Relaxed surfaces of MnFeP2 (Pmc21)

Miller indices refer to the conventional cell with roughly a = 3.0 Å, b = 5.8 Å, c = 5.2 Å. A slab's termination, or an adsorbate's site, needn't be the most stable one. Unless it was free, the lattice is the bulk crystal's, which may come from another functional.

A (110) slab (16 Fe, 16 Mn and 32 P atoms), relaxed in r2SCAN:
64
Lattice="5.1627 0 0 0 13.2041 0 0 0 24.4359" pbc="T T F"
P 0.915 1.744 7.125
P 1.65 4.787 7.126
P 0.915 8.346 7.125
P 1.65 11.389 7.126
Mn 0.044 6.259 7.961
Mn 0.044 12.861 7.961
Mn 2.503 0.23 8.148
Fe 2.569 2.926 8.094
Mn 2.503 6.832 8.148
Fe 2.569 9.529 8.094
Fe 0.068 3.534 8.318
Fe 0.068 10.136 8.318
P 4.211 1.636 8.838
P 3.528 4.854 8.796
P 4.211 8.238 8.838
P 3.528 11.457 8.796
P 0.995 0.168 9.994
P 1.588 3.383 9.967
P 0.995 6.77 9.994
P 1.588 9.985 9.967
Fe 2.621 1.48 10.717
Mn 5.15 4.845 10.708
Fe 2.621 8.082 10.717
Mn 5.15 11.447 10.708
Fe 0.033 2.046 10.979
Mn 2.577 5.311 10.961
Fe 0.033 8.648 10.979
Mn 2.577 11.913 10.961
P 4.182 0.142 11.724
P 3.556 3.365 11.687
P 4.182 6.744 11.724
P 3.556 9.967 11.687
P 1.6 1.9 12.712
P 0.975 5.279 12.749
P 1.6 8.502 12.712
P 0.975 11.881 12.749
Mn 5.158 3.333 13.475
Fe 2.615 6.599 13.457
Mn 5.158 9.935 13.475
Fe 2.615 13.201 13.457
Fe 0.04 0.562 13.719
Mn 2.569 3.8 13.728
Fe 0.04 7.164 13.719
Mn 2.569 10.402 13.728
P 3.577 1.875 14.442
P 3.577 8.477 14.442
P 4.169 5.261 14.469
P 4.169 11.863 14.469
P 1.629 0.406 15.598
P 0.946 3.79 15.64
P 1.629 7.008 15.598
P 0.946 10.392 15.64
Fe 2.649 5.11 16.118
Fe 2.649 11.712 16.118
Mn 5.085 1.812 16.288
Fe 5.15 5.718 16.342
Mn 5.085 8.414 16.288
Fe 5.15 12.32 16.342
Mn 2.626 2.385 16.475
Mn 2.626 8.987 16.475
P 3.496 0.298 17.311
P 4.232 3.858 17.31
P 3.496 6.9 17.311
P 4.232 10.46 17.31

A (102) slab (24 Fe, 24 Mn and 48 P atoms), relaxed in r2SCAN with the first 40 atoms held:
96
Lattice="8.1726 0 0 0 11.5849 0 0 0 25.7688" pbc="T T F"
P 5.096 1.895 10.624
P 1.01 3.898 10.624
P 5.096 7.687 10.624
P 1.01 9.69 10.624
P 7.561 1.076 11.142
P 3.475 4.716 11.142
P 7.561 6.868 11.142
P 3.475 10.509 11.142
Mn 1.629 0.266 11.384
Mn 5.715 5.527 11.384
Mn 1.629 6.058 11.384
Mn 5.715 11.319 11.384
Fe 0.416 2.579 12.403
Fe 4.503 3.214 12.403
Fe 0.416 8.371 12.403
Fe 4.503 9.006 12.403
P 2.641 1.895 12.626
P 6.727 3.898 12.626
P 2.641 7.687 12.626
P 6.727 9.69 12.626
P 5.106 1.076 13.143
P 1.019 4.716 13.143
P 5.106 6.868 13.143
P 1.019 10.509 13.143
Mn 7.346 0.266 13.385
Mn 3.26 5.527 13.385
Mn 7.346 6.058 13.385
Mn 3.26 11.319 13.385
Fe 6.133 2.579 14.404
Fe 2.047 3.214 14.404
Fe 6.133 8.371 14.404
Fe 2.047 9.006 14.404
P 0.185 1.895 14.627
P 4.271 3.898 14.627
P 0.185 7.687 14.627
P 4.271 9.69 14.627
P 2.65 1.076 15.144
P 6.736 4.716 15.144
P 2.65 6.868 15.144
P 6.736 10.509 15.144
P 4.303 1.006 7.075
P 0.216 4.786 7.075
P 4.303 6.799 7.075
P 0.216 10.579 7.075
Mn 6.451 0.308 7.447
Mn 2.364 5.485 7.447
Mn 6.451 6.1 7.447
Mn 2.364 11.277 7.447
P 7.521 2.007 8.505
Fe 5.231 2.494 8.495
Fe 1.145 3.298 8.495
P 3.434 3.786 8.505
P 7.521 7.799 8.505
Fe 5.231 8.287 8.495
Fe 1.145 9.091 8.495
P 3.434 9.578 8.505
P 1.8 1.169 9.077
P 5.887 4.623 9.077
P 1.8 6.962 9.077
P 5.887 10.415 9.077
Mn 4.067 0.253 9.36
Mn 8.153 5.54 9.36
Mn 4.067 6.045 9.36
Mn 8.153 11.332 9.36
Fe 2.862 2.575 10.439
Fe 6.948 3.218 10.439
Fe 2.862 8.367 10.439
Fe 6.948 9.01 10.439
Mn 4.904 0.26 15.393
Mn 0.818 5.533 15.393
Mn 4.904 6.052 15.393
Mn 0.818 11.325 15.393
Fe 3.695 2.594 16.363
Fe 7.782 3.199 16.363
Fe 3.695 8.386 16.363
Fe 7.782 8.991 16.363
P 5.914 1.856 16.651
P 1.828 3.937 16.651
P 5.914 7.648 16.651
P 1.828 9.729 16.651
P 0.183 1.083 17.233
P 4.269 4.709 17.233
P 0.183 6.876 17.233
P 4.269 10.501 17.233
Mn 2.461 0.364 17.425
Mn 6.547 5.428 17.425
Mn 2.461 6.156 17.425
Mn 6.547 11.221 17.425
Fe 1.327 2.638 18.297
Fe 5.414 3.155 18.297
Fe 1.327 8.43 18.297
Fe 5.414 8.947 18.297
P 3.424 2.031 18.686
P 7.51 3.762 18.686
P 3.424 7.823 18.686
P 7.51 9.554 18.686

A (100) slab (16 Fe, 16 Mn and 32 P atoms), relaxed in r2SCAN:
64
Lattice="5.1627 0 0 0 11.5849 0 0 0 26.951" pbc="T T F"
P 0.932 1.16 7.038
P 3.513 4.632 7.038
Fe 2.619 2.586 7.405
Fe 0.038 3.206 7.405
Mn 2.483 0.304 8.732
P 4.188 1.843 8.72
P 1.607 3.95 8.72
Mn 5.064 5.489 8.732
P 4.257 7.713 8.719
P 1.675 9.664 8.719
Mn 2.595 6.087 8.75
Mn 0.013 11.29 8.75
P 0.933 6.912 10.22
P 3.514 10.465 10.221
Fe 2.621 8.346 10.346
Fe 0.04 9.031 10.346
P 0.99 1.095 10.358
Fe 2.631 2.596 10.381
Fe 0.05 3.197 10.381
P 3.572 4.698 10.358
Mn 2.575 0.253 11.89
P 4.181 1.878 11.898
P 1.6 3.915 11.898
Mn 5.156 5.54 11.89
Mn 2.577 6.067 11.9
P 4.185 7.695 11.892
P 1.604 9.682 11.892
Mn 5.158 11.311 11.9
P 0.977 1.08 13.481
Fe 2.61 2.575 13.469
Fe 0.029 3.217 13.469
P 3.558 4.712 13.481
P 0.977 6.872 13.47
Fe 2.61 8.368 13.482
Fe 0.029 9.01 13.482
P 3.558 10.505 13.47
Mn 2.577 0.274 15.051
P 4.185 1.902 15.059
P 1.604 3.89 15.059
Mn 5.158 5.518 15.051
Mn 2.575 6.045 15.061
P 4.181 7.67 15.053
P 1.6 9.707 15.053
Mn 5.156 11.332 15.061
Fe 2.621 2.554 16.605
Fe 0.039 3.239 16.605
P 0.99 6.887 16.593
Fe 2.631 8.388 16.57
Fe 0.05 8.989 16.57
P 3.572 10.49 16.593
P 0.933 1.12 16.73
P 3.514 4.672 16.731
Mn 2.595 0.295 18.201
P 4.257 1.921 18.232
P 1.676 3.871 18.232
Mn 0.013 5.498 18.201
Mn 2.483 6.096 18.219
P 4.188 7.635 18.231
P 1.607 9.742 18.231
Mn 5.064 11.281 18.219
Fe 2.619 8.379 19.546
Fe 0.038 8.999 19.546
P 0.932 6.952 19.913
P 3.513 10.425 19.913
